Relaxed surfaces of RuCuZn2 (I4/mmm)

Miller indices refer to the conventional cell with roughly a = 4.0 Å, c = 12.7 Å. A slab's termination, or an adsorbate's site, needn't be the most stable one. Unless it was free, the lattice is the bulk crystal's, which may come from another functional.

A (114) slab (10 Cu, 10 Ru and 20 Zn atoms), relaxed in r2SCAN:
40
Lattice="5.7599 0 0 2.88 8.4731 0 0 0 22.9469" pbc="T T F"
Zn 1.457 1.159 7.11
Zn 4.303 1.159 7.11
Zn 4.363 5.389 7.176
Zn 7.157 5.389 7.176
Ru 2.88 3.266 7.342
Cu 5.76 3.257 7.267
Ru 5.76 7.531 7.406
Cu 2.88 7.551 7.39
Cu 2.88 1.366 9.301
Ru 5.76 1.405 9.279
Ru 2.88 5.65 9.319
Zn 1.45 3.526 9.373
Zn 4.31 3.526 9.373
Cu 5.76 5.691 9.416
Zn 4.327 7.776 9.418
Zn 7.192 7.776 9.418
Ru 5.76 3.741 11.429
Cu 2.88 7.942 11.441
Zn 1.44 1.621 11.473
Zn 4.32 1.621 11.473
Cu 2.88 3.773 11.506
Zn 4.294 5.857 11.473
Zn 7.226 5.857 11.473
Ru 5.76 7.974 11.518
Zn 1.433 3.938 13.529
Zn 4.327 3.938 13.529
Cu 5.76 6.024 13.531
Cu 5.76 1.876 13.646
Ru 2.88 6.065 13.628
Zn 4.31 8.189 13.574
Zn 7.21 8.189 13.574
Ru 2.88 1.836 13.668
Ru 5.76 4.184 15.541
Cu 2.88 4.164 15.557
Ru 2.88 8.448 15.605
Cu 5.76 8.458 15.68
Zn 1.423 2.083 15.837
Zn 4.337 2.083 15.837
Zn 4.363 6.326 15.771
Zn 7.157 6.326 15.771

A (101) slab (12 Cu, 12 Ru and 24 Zn atoms), relaxed in r2SCAN:
48
Lattice="4.0729 0 0 0 13.0788 0 0 0 26.0311" pbc="T T F"
Zn 0 0.339 7.299
Cu 2.036 2.214 7.932
Zn 2.036 10.211 7.945
Zn 0 3.679 8.007
Cu 0 8.8 7.962
Ru 2.036 4.965 8.765
Ru 0 11.437 8.792
Zn 0 6.479 8.925
Zn 2.036 12.973 9.07
Ru 0 1.477 9.49
Ru 2.036 7.977 9.473
Zn 2.036 2.94 10.215
Zn 0 9.384 10.246
Cu 0 4.398 10.552
Cu 2.036 10.877 10.562
Zn 2.036 5.931 11.068
Zn 0 12.475 11.075
Cu 2.036 0.891 11.596
Cu 0 7.367 11.631
Zn 0 2.311 11.986
Zn 2.036 8.81 11.973
Ru 0 10.342 12.546
Ru 2.036 3.788 12.567
Zn 0 5.256 13.032
Zn 2.036 11.825 12.999
Ru 0 0.215 13.465
Ru 2.036 6.739 13.485
Zn 2.036 1.691 14.045
Zn 0 8.272 14.058
Cu 0 3.112 14.435
Cu 2.036 9.714 14.4
Zn 2.036 4.607 14.957
Zn 0 11.151 14.963
Cu 0 6.204 15.469
Cu 2.036 12.684 15.479
Zn 0 1.063 15.816
Zn 2.036 7.698 15.785
Ru 2.036 2.526 16.541
Ru 0 9.105 16.558
Zn 0 4.108 16.961
Zn 2.036 10.602 17.106
Ru 2.036 5.644 17.239
Ru 0 12.116 17.266
Zn 2.036 0.323 18.024
Cu 0 1.788 18.099
Zn 0 6.871 18.086
Cu 2.036 8.281 18.07
Zn 2.036 3.663 18.732

A (100) slab (12 Cu, 12 Ru and 24 Zn atoms), relaxed in r2SCAN:
48
Lattice="4.0729 0 0 0 12.4284 0 0 0 24.6022" pbc="T T F"
Zn 2.036 2.956 7
Zn 2.036 9.472 7
Zn 2.036 0 7.055
Zn 2.036 6.214 7.173
Ru 0 1.498 7.366
Cu 0 4.402 7.366
Cu 0 8.026 7.366
Ru 0 10.93 7.366
Ru 2.036 4.589 9.07
Ru 2.036 7.839 9.07
Cu 2.036 1.54 9.226
Zn 0 6.214 9.189
Cu 2.036 10.888 9.226
Zn 0 0 9.392
Zn 0 2.992 9.36
Zn 0 9.437 9.36
Zn 2.036 6.214 11.085
Zn 2.036 3.08 11.2
Zn 2.036 9.349 11.2
Cu 0 4.588 11.251
Cu 0 7.84 11.251
Zn 2.036 0 11.358
Ru 0 1.53 11.442
Ru 0 10.898 11.442
Ru 2.036 4.684 13.16
Zn 0 6.214 13.244
Ru 2.036 7.745 13.16
Cu 2.036 1.626 13.351
Zn 0 3.134 13.402
Zn 0 9.294 13.402
Cu 2.036 10.802 13.351
Zn 0 0 13.517
Zn 2.036 3.223 15.242
Zn 2.036 6.214 15.21
Zn 2.036 9.206 15.242
Zn 2.036 0 15.413
Cu 0 4.674 15.377
Cu 0 7.754 15.377
Ru 0 1.625 15.532
Ru 0 10.803 15.532
Cu 2.036 1.812 17.236
Ru 2.036 4.716 17.236
Ru 2.036 7.712 17.236
Cu 2.036 10.616 17.236
Zn 0 0 17.429
Zn 0 6.214 17.547
Zn 0 3.258 17.603
Zn 0 9.17 17.603

A (001) slab (12 Cu, 12 Ru and 24 Zn atoms), relaxed in r2SCAN:
48
Lattice="5.7599 0 0 0 5.7599 0 0 0 33.0627" pbc="T T F"
Zn 1.44 1.44 7.324
Zn 1.44 4.32 7.324
Cu 5.564 0 8.617
Cu 3.076 2.88 8.617
Ru 2.89 0 8.754
Ru 5.75 2.88 8.754
Zn 1.44 1.44 10.262
Zn 4.32 1.44 10.304
Zn 1.44 4.32 10.262
Zn 4.32 4.32 10.304
Cu 0.009 0 11.934
Ru 2.862 0 11.855
Ru 0.018 2.88 11.855
Cu 2.871 2.88 11.934
Zn 1.44 1.44 13.424
Zn 4.32 1.44 13.405
Zn 1.44 4.32 13.424
Zn 4.32 4.32 13.405
Cu 2.886 0 14.911
Cu 5.754 2.88 14.911
Ru 0.001 0 14.972
Ru 2.879 2.88 14.972
Zn 1.44 1.44 16.531
Zn 4.32 1.44 16.531
Zn 1.44 4.32 16.531
Zn 4.32 4.32 16.531
Ru 0.001 0 18.091
Ru 2.879 2.88 18.091
Cu 2.886 0 18.152
Cu 5.754 2.88 18.152
Zn 1.44 1.44 19.639
Zn 1.44 4.32 19.639
Zn 4.32 1.44 19.658
Zn 4.32 4.32 19.658
Cu 0.009 0 21.129
Cu 2.871 2.88 21.129
Ru 2.862 0 21.208
Ru 0.018 2.88 21.208
Zn 1.44 1.44 22.8
Zn 4.32 1.44 22.758
Zn 1.44 4.32 22.8
Zn 4.32 4.32 22.758
Ru 2.89 0 24.308
Ru 5.75 2.88 24.308
Cu 5.564 0 24.445
Cu 3.076 2.88 24.445
Zn 1.44 1.44 25.739
Zn 1.44 4.32 25.739
